Relaxed structures: Fm-3m Pd(110) on Cmce LaOS(110)

8 cells of Pd(110) on 2 of LaOS(110), with [1-12] along [1-12]; the film is strained by +2.4% and −2.6% in the plane and +0.8% along its normal. The learned potential PET-MAD placed the film on the substrate, for up to three pairs of terminations. DFT then relaxed up to 6 Å on each side of the interface, with the rest of the substrate held and the rest of the film rigid, and the same atoms of each slab alone.

The interface (La28O28Pd72S28), relaxed in r2SCAN+rVV10:
156
Lattice="5.9226 7.23 0 -5.9226 7.23 0 0 0 44.8" pbc="T T F"
S -2.094 7.489 7.173
S 3.828 7.489 7.173
La 0.01 5.305 7.511
La 0.01 12.535 7.511
O -1.377 3.823 8.167
O 1.356 3.751 8.235
O 1.356 10.981 8.235
O -1.377 11.053 8.167
S -3.599 7.078 8.6
S 2.324 7.078 8.6
La -0.038 2.023 8.938
La -0.038 9.253 8.938
La -2.968 4.139 9.849
La 2.954 4.139 9.849
S -0.712 6.43 10.101
S 5.21 6.43 10.101
O -1.486 2.459 10.725
O -1.486 9.689 10.725
O 1.469 2.421 10.796
O 1.469 9.651 10.796
S 0.779 5.774 11.439
S 0.779 13.004 11.439
La -2.97 8.011 11.623
La 2.952 8.011 11.623
La 0 2.924 12.581
La 0 10.154 12.581
S -2.221 5.163 12.776
S 3.702 5.163 12.776
O -1.481 8.488 13.421
O 4.442 8.488 13.421
O -4.442 8.461 13.48
O 1.481 8.461 13.48
S -3.702 4.556 14.125
S 2.221 4.556 14.125
La 0 6.795 14.32
La 0 14.025 14.32
La -2.961 8.939 15.284
La 2.961 8.939 15.284
S -0.741 3.948 15.479
S -0.741 11.178 15.479
O -1.481 7.273 16.124
O 4.442 7.273 16.124
O -4.442 7.246 16.183
O 1.481 7.246 16.183
S 0.741 3.342 16.828
S 0.741 10.572 16.828
La -2.961 5.58 17.023
La 2.961 5.58 17.023
La 0 0.494 17.987
La 0 7.724 17.987
S -2.221 2.733 18.182
S -2.221 9.963 18.182
O -1.481 6.058 18.827
O 4.442 6.058 18.827
O -4.442 6.032 18.886
O 1.481 6.032 18.886
S -3.702 9.357 19.531
S 2.221 9.357 19.531
La 0 4.365 19.727
La 0 11.595 19.727
La -2.961 6.528 20.672
La 2.954 6.455 20.714
S -0.763 1.479 20.917
S -0.783 8.744 20.924
O -1.472 4.888 21.487
O 1.441 12.101 21.532
O 1.481 4.771 21.609
O -1.5 12.059 21.581
S -5.157 8.049 22.183
S 0.779 8.043 22.152
La 2.924 10.423 22.338
La -2.984 10.355 22.609
La -0.02 5.202 23.401
La -0.046 12.509 23.395
S -2.219 7.431 23.776
O -1.495 3.585 24.01
S 3.244 7.477 23.963
O 1.435 10.869 24.037
O 1.256 3.367 24.16
O -1.347 10.788 24.307
La -0.366 1.846 24.717
La 0.345 9.172 24.803
S -3.812 6.834 25.015
S 2.09 5.401 26.013
Pd 3.462 7.207 26.42
Pd -1.775 11.495 26.408
Pd 0.899 3.523 26.714
Pd -3.756 5.29 26.682
Pd 0.012 6.215 26.686
Pd 2.864 9.896 26.699
Pd -4.367 7.992 26.877
Pd -0.999 8.803 26.954
Pd -0.806 1.686 27.919
Pd -0.2 13.407 27.911
Pd -1.466 4.361 28.014
Pd 0.573 10.739 27.951
Pd 1.395 8.084 28.073
Pd 2.252 5.359 28.244
Pd -2.249 6.952 28.203
Pd -3.006 9.807 28.254
Pd -3.839 5.249 29.419
Pd 3.689 7.189 29.423
Pd 2.891 9.846 29.434
Pd 0.669 3.476 29.484
Pd -0.032 6.191 29.507
Pd -4.575 7.978 29.489
Pd -1.48 11.619 29.455
Pd -0.787 8.879 29.59
Pd -1.564 4.4 30.836
Pd -0.826 1.7 30.855
Pd 2.196 5.298 30.875
Pd -2.32 7.078 30.897
Pd 1.454 8.005 30.863
Pd -3.033 9.812 30.909
Pd 0.686 10.718 30.855
Pd -0.085 13.426 30.852
Pd 0.672 3.489 32.259
Pd -3.77 5.296 32.259
Pd -0.068 6.2 32.259
Pd 3.633 7.104 32.259
Pd -4.51 8.007 32.259
Pd -0.809 8.911 32.259
Pd 2.893 9.815 32.259
Pd -1.549 11.622 32.259
Pd -0.808 1.682 33.617
Pd -1.548 4.393 33.617
Pd 2.153 5.297 33.617
Pd -2.289 7.104 33.617
Pd 1.413 8.008 33.617
Pd -3.029 9.815 33.617
Pd 0.672 10.719 33.617
Pd -0.068 13.43 33.617
Pd 0.673 3.489 35.003
Pd -3.769 5.297 35.003
Pd -0.067 6.2 35.003
Pd 3.634 7.104 35.003
Pd -4.509 8.008 35.003
Pd -0.808 8.912 35.003
Pd 2.894 9.815 35.003
Pd -1.548 11.623 35.003
Pd -0.806 1.681 36.419
Pd -1.546 4.392 36.419
Pd 2.155 5.296 36.419
Pd -2.287 7.103 36.419
Pd 1.415 8.007 36.419
Pd -3.027 9.814 36.419
Pd 0.675 10.718 36.419
Pd -0.066 13.429 36.419
Pd 0.674 3.488 37.705
Pd -3.768 5.296 37.705
Pd -0.066 6.2 37.705
Pd 3.636 7.103 37.705
Pd -4.508 8.007 37.705
Pd -0.806 8.911 37.705
Pd 2.895 9.815 37.705
Pd -1.547 11.622 37.705

The strained slab of Fm-3m Pd(110) alone (Pd72), relaxed in r2SCAN+rVV10:
72
Lattice="5.9226 7.23 0 -5.9226 7.23 0 0 0 24" pbc="T T F"
Pd 0.641 3.452 6.551
Pd -3.8 5.258 6.552
Pd -0.1 6.163 6.551
Pd 3.603 7.067 6.552
Pd -4.541 7.97 6.551
Pd -0.841 8.876 6.551
Pd 2.863 9.778 6.552
Pd -1.581 11.586 6.552
Pd -0.839 1.643 7.821
Pd -1.579 4.354 7.821
Pd 2.12 5.259 7.82
Pd -2.32 7.066 7.82
Pd 1.38 7.97 7.82
Pd -3.062 9.777 7.821
Pd 0.641 10.681 7.821
Pd -0.099 13.392 7.82
Pd 0.641 3.45 9.248
Pd -3.801 5.257 9.248
Pd -0.1 6.161 9.248
Pd 3.602 7.065 9.248
Pd -4.541 7.968 9.248
Pd -0.84 8.873 9.248
Pd 2.862 9.776 9.248
Pd -1.581 11.584 9.248
Pd -0.84 1.641 10.623
Pd -1.58 4.353 10.623
Pd 2.121 5.257 10.623
Pd -2.32 7.064 10.623
Pd 1.381 7.968 10.623
Pd -3.061 9.775 10.623
Pd 0.64 10.679 10.623
Pd -0.1 13.391 10.623
Pd 0.64 3.449 12.007
Pd -3.801 5.257 12.007
Pd -0.1 6.16 12.007
Pd 3.602 7.064 12.007
Pd -4.542 7.968 12.007
Pd -0.84 8.872 12.007
Pd 2.861 9.775 12.007
Pd -1.58 11.583 12.007
Pd -0.84 1.642 13.366
Pd -1.58 4.354 13.366
Pd 2.122 5.257 13.366
Pd -2.32 7.065 13.366
Pd 1.381 7.968 13.366
Pd -3.06 9.776 13.366
Pd 0.641 10.68 13.366
Pd -0.099 13.391 13.366
Pd 0.642 3.45 14.751
Pd -3.8 5.257 14.751
Pd -0.099 6.161 14.751
Pd 3.603 7.065 14.751
Pd -4.541 7.968 14.751
Pd -0.839 8.872 14.751
Pd 2.863 9.776 14.751
Pd -1.579 11.584 14.751
Pd -0.837 1.641 16.167
Pd -1.578 4.353 16.167
Pd 2.124 5.256 16.167
Pd -2.318 7.064 16.167
Pd 1.384 7.968 16.167
Pd -3.058 9.775 16.167
Pd 0.643 10.679 16.167
Pd -0.097 13.39 16.167
Pd 0.643 3.449 17.453
Pd -3.799 5.256 17.453
Pd -0.097 6.16 17.453
Pd 3.604 7.064 17.453
Pd -4.539 7.968 17.453
Pd -0.838 8.871 17.453
Pd 2.864 9.775 17.453
Pd -1.578 11.583 17.453
